Relaxed structures: C2/m Ni3Sn4(20-1) on Fm-3m Cu(111)

3 cells of Ni3Sn4(20-1) on 15 of Cu(111), with [132] along [3-41]; the film is strained by +4.1% and −4.7% in the plane and +0.6% along its normal. The learned potential PET-MAD placed the film on the substrate, for up to three pairs of terminations. DFT then relaxed up to 6 Å on each side of the interface, with the rest of the substrate held and the rest of the film rigid, and the same atoms of each slab alone.

The interface (90 Cu, 27 Ni and 36 Sn atoms), relaxed in r2SCAN+rVV10:
153
Lattice="-2.5239 8.7432 0 -8.8338 -2.1858 0 0 0 38.4" pbc="T T F"
Cu -7.571 -1.462 7.278
Cu -8.833 0.724 7.278
Cu -6.309 0.724 7.278
Cu -3.785 0.724 7.278
Cu -1.261 0.724 7.278
Cu -10.095 2.909 7.278
Cu -7.571 2.909 7.278
Cu -5.047 2.909 7.278
Cu -2.523 2.909 7.278
Cu -8.833 5.095 7.278
Cu -6.309 5.095 7.278
Cu -3.785 5.095 7.278
Cu -7.571 7.281 7.278
Cu -5.047 7.281 7.278
Cu -2.523 7.281 7.278
Cu -8.834 -0.734 9.306
Cu -6.31 -0.734 9.306
Cu -3.786 -0.734 9.306
Cu -7.572 1.452 9.306
Cu -5.048 1.452 9.306
Cu -2.524 1.452 9.306
Cu -8.834 3.638 9.306
Cu -6.31 3.638 9.306
Cu -3.786 3.638 9.306
Cu -1.262 3.638 9.306
Cu -10.096 5.823 9.306
Cu -7.572 5.824 9.306
Cu -5.048 5.824 9.306
Cu -2.524 5.824 9.306
Cu -3.786 8.009 9.306
Cu -8.829 -2.184 11.338
Cu -7.567 0.002 11.338
Cu -5.043 0.002 11.338
Cu -2.519 0.002 11.338
Cu -8.829 2.188 11.338
Cu -6.305 2.188 11.338
Cu -3.781 2.188 11.338
Cu -1.257 2.188 11.338
Cu -10.091 4.374 11.338
Cu -7.567 4.374 11.338
Cu -5.043 4.374 11.338
Cu -2.519 4.374 11.338
Cu -8.829 6.559 11.338
Cu -6.305 6.559 11.338
Cu -3.781 6.559 11.338
Cu -7.564 -1.456 13.37
Cu -8.815 0.728 13.413
Cu -6.315 0.727 13.378
Cu -3.772 0.721 13.374
Cu -1.248 0.721 13.413
Cu -10.077 2.915 13.373
Cu -7.542 2.899 13.425
Cu -5.038 2.927 13.371
Cu -2.507 2.91 13.393
Cu -8.818 5.094 13.386
Cu -6.297 5.099 13.406
Cu -3.787 5.094 13.371
Cu -7.554 7.284 13.386
Cu -5.014 7.275 13.425
Cu -2.52 7.3 13.378
Cu -5.065 1.492 15.348
Cu -2.557 5.837 15.347
Cu -6.327 -0.738 15.395
Cu -3.729 -0.741 15.418
Cu -2.522 1.428 15.434
Cu -8.793 3.609 15.418
Cu -3.78 3.645 15.421
Cu -1.23 3.665 15.431
Cu -7.561 5.83 15.44
Cu -10.089 5.857 15.397
Cu -8.799 -0.743 15.454
Cu -6.267 3.646 15.497
Cu -5.024 5.798 15.501
Cu -7.569 1.439 15.577
Cu -3.761 8.031 15.574
Cu -5.063 0.063 17.227
Cu -10.155 4.363 17.234
Cu -3.823 2.167 17.387
Cu -1.217 2.169 17.367
Cu -2.522 4.427 17.379
Cu -7.532 4.356 17.463
Cu -8.797 6.545 17.499
Cu -6.271 6.541 17.474
Cu -6.27 2.172 17.588
Cu -3.749 6.542 17.586
Cu -8.776 -2.172 17.673
Cu -7.545 -0.045 17.67
Cu -2.485 0.009 17.776
Cu -8.815 2.161 17.786
Cu -5.05 4.378 17.774
Sn -4.666 -0.736 19.493
Sn -2.539 2.95 19.458
Sn -9.24 4.455 19.49
Ni -9.18 -0.501 19.602
Ni -7.051 3.194 19.638
Ni -5.003 6.742 19.641
Ni -4.861 1.856 19.799
Ni -2.748 5.511 19.793
Ni -9.533 6.991 19.89
Sn -7.148 0.793 20.385
Sn -2.972 8.022 20.393
Ni -2.656 0.58 20.457
Ni -9.378 2.055 20.457
Ni -7.267 5.683 20.52
Sn -5.019 4.386 20.554
Sn -1.073 2.107 22.047
Sn -7.825 3.559 22.069
Sn -5.708 7.228 22.07
Sn -4.152 1.451 22.302
Sn -2.046 5.101 22.301
Sn -8.784 6.559 22.334
Sn -6.97 0.654 23.564
Sn -4.864 4.293 23.597
Sn -2.765 7.936 23.565
Ni -4.726 -0.64 23.979
Ni -2.617 2.997 23.967
Ni -9.355 4.457 23.979
Ni -9.203 -0.484 24.392
Ni -7.1 3.159 24.392
Ni -4.997 6.802 24.392
Ni -4.871 1.861 24.811
Ni -2.768 5.504 24.811
Ni -9.499 6.961 24.811
Sn -2.609 0.572 25.147
Sn -9.339 2.029 25.147
Sn -7.236 5.672 25.147
Sn -5.468 -0.217 26.424
Sn -3.365 3.426 26.424
Sn -10.095 4.883 26.424
Sn -8.455 -0.918 26.761
Sn -6.352 2.725 26.761
Sn -4.249 6.369 26.761
Sn -2.479 0.49 28.175
Sn -9.209 1.947 28.175
Sn -7.106 5.59 28.175
Ni -6.952 0.645 28.344
Ni -4.849 4.288 28.344
Ni -2.746 7.931 28.344
Ni -4.75 -0.627 28.793
Ni -2.646 3.016 28.793
Ni -9.377 4.473 28.793
Ni -9.228 -0.47 29.202
Ni -7.125 3.173 29.202
Ni -5.021 6.816 29.202
Sn -4.884 1.88 29.624
Sn -2.781 5.523 29.624
Sn -9.512 6.98 29.624
Sn -7.722 1.092 30.913
Sn -5.619 4.735 30.913
Sn -3.516 8.378 30.913
Sn -1.955 2.617 31.199
Sn -8.686 4.074 31.199
Sn -6.583 7.717 31.199

The strained slab of C2/m Ni3Sn4(20-1) alone (27 Ni and 36 Sn atoms), relaxed in r2SCAN+rVV10:
63
Lattice="-2.5239 8.7432 0 -8.8338 -2.1858 0 0 0 25.6" pbc="T T F"
Sn -4.514 -0.763 6.786
Sn -2.411 2.88 6.786
Sn -9.141 4.337 6.786
Ni -9.143 -0.517 7.364
Sn -7.065 0.711 7.423
Ni -7.041 3.125 7.365
Sn -4.963 4.353 7.418
Ni -4.938 6.767 7.364
Sn -2.861 7.997 7.403
Ni -4.759 1.808 7.465
Ni -2.658 5.452 7.464
Ni -9.389 6.908 7.464
Ni -2.599 0.56 8.017
Ni -9.332 2.019 8.017
Ni -7.229 5.662 8.017
Sn -1.064 2.102 9.634
Sn -7.795 3.56 9.635
Sn -5.691 7.202 9.634
Sn -2.048 5.099 9.849
Sn -8.779 6.556 9.849
Sn -4.15 1.455 9.85
Sn -6.946 0.637 11.16
Sn -4.842 4.281 11.16
Sn -2.738 7.923 11.161
Ni -4.699 -0.657 11.549
Ni -2.596 2.986 11.549
Ni -9.326 4.443 11.55
Ni -9.186 -0.493 11.967
Ni -7.083 3.15 11.967
Ni -4.979 6.793 11.967
Ni -4.854 1.851 12.387
Ni -2.751 5.494 12.387
Ni -9.481 6.952 12.387
Sn -2.591 0.562 12.722
Sn -9.322 2.02 12.722
Sn -7.219 5.663 12.722
Sn -5.45 -0.226 14
Sn -3.347 3.417 14
Sn -10.078 4.874 14
Sn -8.438 -0.927 14.336
Sn -6.334 2.716 14.336
Sn -4.231 6.359 14.336
Sn -2.461 0.48 15.751
Sn -9.192 1.937 15.751
Sn -7.088 5.58 15.751
Ni -6.935 0.635 15.919
Ni -4.831 4.279 15.919
Ni -2.728 7.921 15.919
Ni -4.732 -0.637 16.369
Ni -2.629 3.006 16.369
Ni -9.359 4.463 16.369
Ni -9.21 -0.479 16.778
Ni -7.107 3.164 16.778
Ni -5.004 6.807 16.778
Sn -4.867 1.87 17.2
Sn -2.764 5.513 17.2
Sn -9.494 6.971 17.2
Sn -7.705 1.083 18.489
Sn -5.602 4.726 18.489
Sn -3.498 8.369 18.489
Sn -1.938 2.607 18.774
Sn -8.668 4.064 18.774
Sn -6.565 7.707 18.774

The interface (90 Cu, 27 Ni and 36 Sn atoms), relaxed in r2SCAN+rVV10:
153
Lattice="-2.5239 8.7432 0 -8.8338 -2.1858 0 0 0 38.4" pbc="T T F"
Cu -7.571 -1.462 7.146
Cu -8.833 0.724 7.146
Cu -6.309 0.724 7.146
Cu -3.785 0.724 7.146
Cu -1.261 0.724 7.146
Cu -10.095 2.909 7.146
Cu -7.571 2.909 7.146
Cu -5.047 2.909 7.146
Cu -2.523 2.909 7.146
Cu -8.833 5.095 7.146
Cu -6.309 5.095 7.146
Cu -3.785 5.095 7.146
Cu -7.571 7.281 7.146
Cu -5.047 7.281 7.146
Cu -2.523 7.281 7.146
Cu -8.834 -0.734 9.173
Cu -6.31 -0.734 9.173
Cu -3.786 -0.734 9.173
Cu -7.572 1.452 9.173
Cu -5.048 1.452 9.173
Cu -2.524 1.452 9.173
Cu -8.834 3.638 9.173
Cu -6.31 3.638 9.173
Cu -3.786 3.638 9.173
Cu -1.262 3.638 9.173
Cu -10.096 5.823 9.173
Cu -7.572 5.824 9.173
Cu -5.048 5.824 9.173
Cu -2.524 5.824 9.173
Cu -3.786 8.009 9.173
Cu -8.829 -2.184 11.206
Cu -7.567 0.002 11.206
Cu -5.043 0.002 11.206
Cu -2.519 0.002 11.206
Cu -8.829 2.188 11.206
Cu -6.305 2.188 11.206
Cu -3.781 2.188 11.206
Cu -1.257 2.188 11.206
Cu -10.091 4.374 11.206
Cu -7.567 4.374 11.206
Cu -5.043 4.374 11.206
Cu -2.519 4.374 11.206
Cu -8.829 6.559 11.206
Cu -6.305 6.559 11.206
Cu -3.781 6.559 11.206
Cu -1.247 0.724 13.243
Cu -10.081 2.911 13.241
Cu -6.292 5.099 13.249
Cu -7.553 7.284 13.246
Cu -7.556 -1.467 13.256
Cu -8.811 0.728 13.263
Cu -6.302 0.732 13.268
Cu -3.77 0.719 13.251
Cu -7.557 2.905 13.26
Cu -5.026 2.911 13.257
Cu -2.502 2.911 13.263
Cu -8.813 5.093 13.269
Cu -3.778 5.094 13.264
Cu -5.024 7.275 13.267
Cu -2.506 7.29 13.26
Cu -3.747 -0.753 15.289
Cu -8.811 -0.746 15.283
Cu -6.289 -0.746 15.283
Cu -2.517 1.448 15.295
Cu -5.016 1.456 15.298
Cu -8.825 3.615 15.305
Cu -6.279 3.636 15.279
Cu -3.762 3.631 15.323
Cu -1.222 3.655 15.299
Cu -10.07 5.822 15.329
Cu -7.547 5.842 15.303
Cu -5.042 5.805 15.342
Cu -2.5 5.825 15.273
Cu -3.753 8.027 15.317
Cu -7.558 1.464 15.367
Cu -5.04 -0.012 17.249
Cu -7.496 4.333 17.244
Cu -7.555 -0.001 17.334
Cu -1.195 2.15 17.258
Cu -10.089 4.345 17.34
Cu -2.494 4.402 17.304
Cu -3.79 6.567 17.309
Cu -2.466 -0.005 17.351
Cu -6.284 2.176 17.366
Cu -3.721 2.163 17.411
Cu -5.021 4.356 17.424
Cu -8.788 6.535 17.392
Cu -6.279 6.526 17.43
Cu -11.327 6.554 17.432
Cu -8.798 2.176 17.542
Sn -3.909 -0.452 19.479
Sn -1.897 3.124 19.466
Sn -8.583 4.702 19.462
Sn -7.092 -1.062 19.645
Sn -2.826 6.17 19.628
Sn -5.027 2.59 19.652
Sn -1.073 0.297 20.916
Sn -7.818 1.769 20.877
Sn -5.692 5.424 20.904
Ni -5.535 0.458 21.301
Ni -3.428 4.101 21.317
Ni -10.16 5.554 21.326
Ni -1.192 2.798 21.812
Ni -7.917 4.267 21.807
Ni -5.813 7.906 21.825
Ni -7.821 -0.654 22.159
Ni -5.72 2.995 22.157
Ni -3.604 6.629 22.164
Sn -3.461 1.685 22.49
Sn -10.181 3.138 22.488
Sn -8.082 6.791 22.488
Sn -6.316 0.91 23.775
Sn -4.209 4.548 23.783
Sn -10.935 6.006 23.786
Sn -9.259 0.182 24.16
Sn -7.158 3.829 24.157
Sn -5.045 7.467 24.166
Sn -3.328 1.606 25.424
Sn -10.058 3.063 25.424
Sn -7.955 6.706 25.424
Ni -1.066 0.318 25.76
Ni -7.796 1.775 25.76
Ni -5.693 5.418 25.76
Ni -5.572 0.471 26.178
Ni -3.469 4.114 26.178
Ni -10.199 5.571 26.178
Ni -3.343 -0.827 26.598
Ni -1.24 2.816 26.598
Ni -7.97 4.273 26.598
Sn -7.808 -0.66 27.018
Sn -5.704 2.983 27.018
Sn -3.601 6.626 27.018
Sn -1.809 0.724 28.248
Sn -8.54 2.181 28.248
Sn -6.437 5.824 28.248
Sn -4.827 0.041 28.491
Sn -2.723 3.684 28.491
Sn -9.454 5.141 28.491
Ni -3.324 1.606 30.135
Ni -10.055 3.063 30.135
Ni -7.951 6.706 30.135
Sn -7.714 -0.718 30.223
Sn -5.611 2.925 30.223
Sn -3.507 6.568 30.223
Ni -1.162 0.356 30.645
Ni -7.892 1.813 30.645
Ni -5.789 5.456 30.645
Ni -5.626 0.505 30.746
Ni -3.523 4.148 30.746
Ni -10.253 5.606 30.746
Sn -3.482 -0.73 31.322
Sn -1.378 2.913 31.322
Sn -8.109 4.37 31.322

The strained slab of C2/m Ni3Sn4(20-1) alone (27 Ni and 36 Sn atoms), relaxed in r2SCAN+rVV10:
63
Lattice="-2.5239 8.7432 0 -8.8338 -2.1858 0 0 0 25.6" pbc="T T F"
Sn -3.841 -0.517 6.777
Sn -1.738 3.126 6.777
Sn -8.468 4.584 6.777
Sn -6.994 -1.125 7.026
Sn -4.89 2.518 7.026
Sn -2.787 6.161 7.026
Sn -1.008 0.276 8.328
Sn -7.738 1.733 8.328
Sn -5.635 5.376 8.328
Ni -5.485 0.433 8.739
Ni -3.382 4.076 8.739
Ni -10.112 5.533 8.739
Ni -1.136 2.779 9.237
Ni -7.866 4.236 9.237
Ni -5.763 7.879 9.237
Ni -7.773 -0.676 9.641
Ni -5.669 2.967 9.641
Ni -3.566 6.61 9.641
Sn -3.407 1.661 9.793
Sn -10.137 3.119 9.793
Sn -8.034 6.762 9.793
Sn -6.264 0.882 11.237
Sn -4.161 4.525 11.237
Sn -10.891 5.982 11.237
Sn -9.242 0.176 11.6
Sn -7.138 3.819 11.6
Sn -5.035 7.462 11.6
Sn -3.298 1.59 12.871
Sn -10.029 3.047 12.871
Sn -7.926 6.69 12.871
Ni -1.036 0.302 13.207
Ni -7.767 1.76 13.207
Ni -5.663 5.403 13.207
Ni -5.542 0.455 13.626
Ni -3.439 4.098 13.626
Ni -10.169 5.555 13.626
Ni -1.21 2.8 14.045
Ni -7.941 4.257 14.045
Ni -5.838 7.9 14.045
Sn -7.778 -0.676 14.465
Sn -5.675 2.967 14.465
Sn -3.571 6.61 14.465
Sn -1.78 0.708 15.695
Sn -8.51 2.165 15.695
Sn -6.407 5.808 15.695
Sn -4.797 0.025 15.938
Sn -2.694 3.668 15.938
Sn -9.424 5.125 15.938
Ni -3.295 1.59 17.582
Ni -10.025 3.047 17.582
Ni -7.922 6.69 17.582
Sn -7.684 -0.734 17.67
Sn -5.581 2.909 17.67
Sn -3.478 6.552 17.67
Ni -1.132 0.34 18.092
Ni -7.862 1.797 18.092
Ni -5.759 5.44 18.092
Ni -5.596 0.49 18.193
Ni -3.493 4.133 18.193
Ni -10.223 5.59 18.193
Sn -3.452 -0.746 18.769
Sn -1.349 2.897 18.769
Sn -8.079 4.354 18.769

The interface (90 Cu, 27 Ni and 36 Sn atoms), relaxed in r2SCAN+rVV10:
153
Lattice="-2.5239 8.7432 0 -8.8338 -2.1858 0 0 0 38.4" pbc="T T F"
Cu -7.571 -1.462 6.873
Cu -8.833 0.724 6.873
Cu -6.309 0.724 6.873
Cu -3.785 0.724 6.873
Cu -1.261 0.724 6.873
Cu -10.095 2.909 6.873
Cu -7.571 2.909 6.873
Cu -5.047 2.909 6.873
Cu -2.523 2.909 6.873
Cu -8.833 5.095 6.873
Cu -6.309 5.095 6.873
Cu -3.785 5.095 6.873
Cu -7.571 7.281 6.873
Cu -5.047 7.281 6.873
Cu -2.523 7.281 6.873
Cu -8.834 -0.734 8.9
Cu -6.31 -0.734 8.9
Cu -3.786 -0.734 8.9
Cu -7.572 1.452 8.9
Cu -5.048 1.452 8.9
Cu -2.524 1.452 8.9
Cu -8.834 3.638 8.9
Cu -6.31 3.638 8.9
Cu -3.786 3.638 8.9
Cu -1.262 3.638 8.9
Cu -10.096 5.823 8.9
Cu -7.572 5.824 8.9
Cu -5.048 5.824 8.9
Cu -2.524 5.824 8.9
Cu -3.786 8.009 8.9
Cu -8.829 -2.184 10.933
Cu -7.567 0.002 10.933
Cu -5.043 0.002 10.933
Cu -2.519 0.002 10.933
Cu -8.829 2.188 10.933
Cu -6.305 2.188 10.933
Cu -3.781 2.188 10.933
Cu -1.257 2.188 10.933
Cu -10.091 4.374 10.933
Cu -7.567 4.374 10.933
Cu -5.043 4.374 10.933
Cu -2.519 4.374 10.933
Cu -8.829 6.559 10.933
Cu -6.305 6.559 10.933
Cu -3.781 6.559 10.933
Cu -7.576 -1.46 12.986
Cu -8.812 0.72 13.005
Cu -6.304 0.741 12.983
Cu -3.771 0.723 12.98
Cu -1.246 0.73 12.98
Cu -10.092 2.912 12.966
Cu -7.56 2.908 12.978
Cu -5.036 2.91 12.972
Cu -2.517 2.92 12.965
Cu -8.817 5.099 12.979
Cu -6.286 5.104 13
Cu -3.793 5.11 13.008
Cu -7.57 7.29 12.953
Cu -5.035 7.271 12.999
Cu -2.509 7.285 12.972
Cu -3.797 -0.759 14.998
Cu -6.318 -0.717 14.988
Cu -5.026 1.464 15.03
Cu -2.517 1.484 14.999
Cu -8.848 3.636 14.997
Cu -6.271 3.623 15.012
Cu -3.794 3.634 15.02
Cu -1.242 3.633 14.991
Cu -10.088 5.813 15.03
Cu -2.513 5.848 15.023
Cu -7.545 5.859 14.996
Cu -3.744 7.997 15.009
Cu -8.816 -0.752 15.096
Cu -7.536 1.459 15.082
Cu -5.042 5.833 15.184
Cu -2.459 -0.032 16.889
Cu -7.512 4.34 16.894
Cu -2.558 4.394 16.932
Cu -5.103 0.002 16.991
Cu -8.787 2.202 17.036
Cu -8.859 6.613 16.977
Cu -1.252 2.147 17.064
Cu -3.781 2.193 17.143
Cu -7.575 0.008 17.19
Cu -6.284 2.194 17.201
Cu -10.087 4.371 17.158
Cu -5.035 4.355 17.221
Cu -11.346 6.536 17.208
Cu -3.756 6.562 17.225
Cu -6.305 6.564 17.277
Sn -3.584 0.18 19.054
Sn -1.381 3.77 19.071
Sn -8.198 5.279 19.055
Sn -6.774 -0.404 19.723
Sn -4.681 3.243 19.716
Sn -2.579 6.892 19.716
Ni -2.436 1.942 20.525
Ni -9.161 3.41 20.525
Ni -7.054 7.045 20.523
Ni -0.208 0.672 20.726
Ni -6.947 2.117 20.73
Ni -4.831 5.759 20.694
Ni -4.778 0.874 21.212
Ni -2.662 4.508 21.19
Ni -9.405 5.971 21.209
Sn -2.357 -0.526 21.564
Sn -9.091 0.934 21.599
Sn -6.984 4.576 21.568
Sn -5.374 -1.212 22.838
Sn -3.275 2.431 22.838
Sn -10.004 3.891 22.838
Sn -4.122 5.355 23.14
Sn -8.333 -1.933 23.153
Sn -6.227 1.716 23.155
Sn -2.374 -0.522 24.473
Sn -9.105 0.935 24.473
Sn -7.001 4.578 24.473
Ni -6.842 -0.352 24.809
Ni -4.739 3.291 24.809
Ni -2.636 6.934 24.809
Ni -2.515 1.986 25.228
Ni -9.245 3.443 25.228
Ni -7.142 7.087 25.228
Ni -0.286 0.688 25.647
Ni -7.017 2.145 25.647
Ni -4.913 5.788 25.647
Sn -4.754 0.856 25.982
Sn -2.651 4.499 25.982
Sn -9.381 5.956 25.982
Sn -7.617 0.07 27.28
Sn -5.513 3.712 27.28
Sn -3.41 7.355 27.28
Sn -1.771 1.555 27.586
Sn -8.502 3.012 27.586
Sn -6.399 6.655 27.586
Sn -4.676 0.805 28.988
Sn -2.573 4.448 28.988
Sn -9.304 5.905 28.988
Ni -2.373 -0.523 29.151
Ni -9.104 0.934 29.151
Ni -7 4.577 29.151
Ni -6.904 -0.339 29.684
Ni -4.801 3.304 29.684
Ni -2.698 6.947 29.684
Ni -2.561 2.012 29.981
Ni -9.291 3.469 29.981
Ni -7.188 7.112 29.981
Sn -0.351 0.738 30.422
Sn -7.082 2.195 30.422
Sn -4.978 5.838 30.422
Sn -3.372 0.056 31.601
Sn -1.269 3.699 31.601
Sn -7.999 5.156 31.601

The strained slab of C2/m Ni3Sn4(20-1) alone (27 Ni and 36 Sn atoms), relaxed in r2SCAN+rVV10:
63
Lattice="-2.5239 8.7432 0 -8.8338 -2.1858 0 0 0 25.92" pbc="T T F"
Sn -3.527 0.15 6.58
Sn -1.427 3.795 6.58
Sn -8.15 5.248 6.58
Sn -6.751 -0.417 7.79
Sn -4.649 3.226 7.789
Sn -2.545 6.869 7.79
Ni -2.448 1.956 8.183
Ni -9.178 3.413 8.183
Ni -7.074 7.056 8.182
Ni -0.217 0.667 8.492
Ni -6.947 2.125 8.492
Ni -4.844 5.768 8.491
Ni -4.76 0.861 8.969
Ni -2.657 4.504 8.97
Ni -9.387 5.961 8.969
Sn -2.451 -0.471 9.24
Sn -9.181 0.986 9.238
Sn -7.078 4.629 9.242
Sn -5.35 -1.226 10.589
Sn -3.246 2.417 10.589
Sn -9.977 3.873 10.589
Sn -8.332 -1.929 10.896
Sn -6.229 1.714 10.896
Sn -4.126 5.358 10.896
Sn -2.364 -0.527 12.204
Sn -9.095 0.93 12.204
Sn -6.992 4.573 12.204
Ni -6.833 -0.358 12.54
Ni -4.729 3.285 12.54
Ni -2.626 6.928 12.54
Ni -2.505 1.981 12.959
Ni -9.236 3.438 12.959
Ni -7.132 7.081 12.959
Ni -0.276 0.683 13.378
Ni -7.007 2.14 13.378
Ni -4.904 5.783 13.378
Sn -4.744 0.851 13.713
Sn -2.641 4.494 13.713
Sn -9.372 5.951 13.713
Sn -7.607 0.064 15.011
Sn -5.504 3.707 15.011
Sn -3.4 7.35 15.011
Sn -1.762 1.549 15.317
Sn -8.492 3.006 15.317
Sn -6.389 6.649 15.317
Sn -4.667 0.799 16.719
Sn -2.563 4.442 16.719
Sn -9.294 5.899 16.719
Ni -2.363 -0.529 16.882
Ni -9.094 0.928 16.882
Ni -6.99 4.571 16.882
Ni -6.895 -0.345 17.415
Ni -4.791 3.298 17.415
Ni -2.688 6.941 17.415
Ni -2.551 2.007 17.712
Ni -9.282 3.464 17.712
Ni -7.178 7.107 17.712
Sn -0.341 0.733 18.153
Sn -7.072 2.19 18.153
Sn -4.968 5.833 18.153
Sn -3.362 0.051 19.332
Sn -1.259 3.694 19.332
Sn -7.989 5.151 19.332
